Relaxed crystal structures

FeSn(BO3)2 (R-3), relaxed in HSE06:
{"group": "R-3", "cell": {"a": 4.736, "c": 15.216}, "sites": [["Fe", "3a", 0, 0, 0], ["Sn", "3b", 0, 0, 0.5], ["B", "6c", 0, 0, 0.2463], ["O", "18f", 0.008, 0.2939, 0.2467]]}

LaFe3(BO3)4 (R32), relaxed in HSE06:
{"group": "R32", "cell": {"a": 9.614, "c": 7.693}, "sites": [["La", "3a", 0, 0, 0], ["Fe", "9d", 0.5503, 0, 0], ["B", "3b", 0, 0, 0.5], ["B", "9e", 0.446, 0, 0.5], ["O", "9e", 0.5894, 0, 0.5], ["O", "9e", 0.8563, 0, 0.5], ["O", "18f", 0.0261, 0.2164, 0.1877]]}

YFe(BO3)2 (R-3), relaxed in HSE06:
{"group": "R-3", "cell": {"a": 4.787, "c": 15.64}, "sites": [["Y", "3a", 0, 0, 0], ["Fe", "3b", 0, 0, 0.5], ["B", "6c", 0, 0, 0.241], ["O", "18f", 0.0277, 0.2996, 0.2438]]}
